Relaxed structures from a DFT study of P at the coincidence interface of Ir(111) with O-terminated α-quartz SiO2(0001)

They can include metastable forms and reference structures, such as a clean host or a free molecule. Learned potentials proposed many of the starting structures, and made any amorphous part.

A slab (Ir78O48Si20), relaxed in r2SCAN with the first 25 atoms held:
146
Lattice="9.5154 2.3545 0 -6.7967 7.0634 0 0 0 35.48" pbc="T T F"
Si 3.661 5.939 15.06
Si 1.976 1.242 15.155
Si 6.921 3.018 15.202
Si -1.114 5.531 15.216
O 3.867 4.544 15.885
O -5.101 6.904 15.916
O 6.925 4.425 15.984
O 2.847 6.952 16.038
O -1.066 4.178 16.082
O 1.692 2.418 16.311
O -1.355 6.789 16.251
O 6.952 1.861 16.377
Ir 4.201 4.455 17.87
Ir -5.232 6.776 17.913
Ir 0.219 2.044 17.989
Ir 2.89 2.078 17.992
Ir 5.61 2.068 18.002
Ir 8.272 2.054 17.991
Ir -3.903 4.432 18.013
Ir -1.19 4.361 18.028
Ir 1.52 4.444 18.036
Ir 6.935 4.45 17.953
Ir -2.529 6.747 17.958
Ir 0.112 6.715 18.015
Ir 2.864 6.812 17.964
O 8.939 2.808 6.338
O 4.585 2.634 6.484
O 1.286 6 6.582
O -4.392 4.678 6.683
O 0.641 7.114 6.882
O 2.214 8.549 7.103
O -4.652 6.041 7.48
Si 3.814 2.819 7.824
O 2.64 4.003 7.792
Si 8.795 2.9 7.965
Si 1.704 5.249 8.072
Si -3.787 4.859 8.18
O 2.995 1.513 8.409
O -2.237 5.103 8.45
O 7.381 3.212 8.59
O 0.333 4.861 8.822
O 0.419 1.174 8.865
O 2.474 6.398 8.901
O 4.817 3.169 9.1
O 5.092 6.306 9.352
Si 1.897 1.346 9.542
Si -1.083 4.959 9.583
Si 6.26 2.982 9.745
Si 3.613 6.186 10.03
O -1.35 3.59 10.383
O -4.626 7.067 10.419
O -0.255 8.586 10.379
O 1.868 2.596 10.568
O -1.182 6.176 10.633
O 3.366 4.788 10.761
O 6.469 4.038 10.95
O 3.449 7.351 11.109
Si -0.598 7.44 11.454
Si -2.23 2.927 11.556
Si 2.521 3.678 11.568
Si -5.476 6.388 11.622
O 0.052 0.247 12.008
O -3.274 3.969 12.215
O 0.745 6.98 12.244
O 1.266 4.394 12.313
O -1.699 7.962 12.519
O 3.55 3.011 12.608
O -1.225 2.446 12.725
O -4.525 6.15 12.907
Si -0.379 1.187 13.248
Si 1.259 5.764 13.185
Si 4.45 2.017 13.496
Si -3.616 4.928 13.473
O 2.787 5.91 13.696
O 0.983 1.658 13.961
O -2.26 5.521 14.092
O 5.637 2.817 14.245
O 8.239 2.735 14.316
O 0.305 5.702 14.478
O 3.494 1.341 14.614
O 5.123 6.489 14.636
Ir -1.187 1.298 20.098
Ir 4.238 1.305 20.117
Ir 5.588 3.657 20.107
Ir -3.914 6.014 20.118
Ir 1.525 6.014 20.111
Ir 4.231 6.008 20.134
Ir 2.893 8.371 20.095
Ir 1.533 1.28 20.176
Ir -2.566 3.629 20.155
Ir 0.166 3.637 20.182
Ir 2.902 3.655 20.164
Ir -1.207 5.981 20.19
Ir 0.159 8.353 20.215
Ir 0.164 0.497 22.354
Ir -1.202 2.848 22.352
Ir 1.529 2.85 22.383
Ir 6.96 2.848 22.384
Ir 4.241 2.85 22.355
Ir -2.561 5.212 22.375
Ir 0.161 5.202 22.366
Ir 2.89 5.209 22.366
Ir 5.597 5.2 22.375
Ir -3.919 7.552 22.36
Ir -1.192 7.562 22.394
Ir 1.527 7.556 22.358
Ir 4.241 7.553 22.383
Ir 0.166 2.065 24.597
Ir 2.884 2.067 24.604
Ir 5.601 2.067 24.607
Ir 8.32 2.071 24.6
Ir -3.917 4.419 24.603
Ir -1.197 4.418 24.601
Ir 1.523 4.419 24.598
Ir 4.242 4.419 24.601
Ir 6.961 4.42 24.597
Ir -5.274 6.773 24.594
Ir -2.558 6.774 24.602
Ir 0.166 6.775 24.6
Ir 2.883 6.775 24.595
Ir -1.196 1.284 26.803
Ir 1.524 1.282 26.811
Ir 4.243 1.28 26.801
Ir -2.557 3.64 26.805
Ir 0.164 3.635 26.804
Ir 2.882 3.637 26.813
Ir 5.6 3.638 26.807
Ir -3.918 5.99 26.812
Ir -1.192 5.991 26.807
Ir 1.525 5.994 26.795
Ir 4.24 5.99 26.821
Ir 0.166 8.346 26.823
Ir 2.882 8.348 26.8
Ir 0.164 0.499 28.976
Ir -1.195 2.849 28.975
Ir 4.244 2.85 28.976
Ir 1.524 2.857 28.983
Ir 6.959 2.857 28.981
Ir -2.553 5.214 28.978
Ir 0.167 5.203 28.975
Ir 2.878 5.206 28.98
Ir 5.609 5.207 28.98
Ir -3.912 7.562 28.978
Ir -1.196 7.557 28.98
Ir 1.529 7.562 28.978
Ir 4.239 7.559 28.982
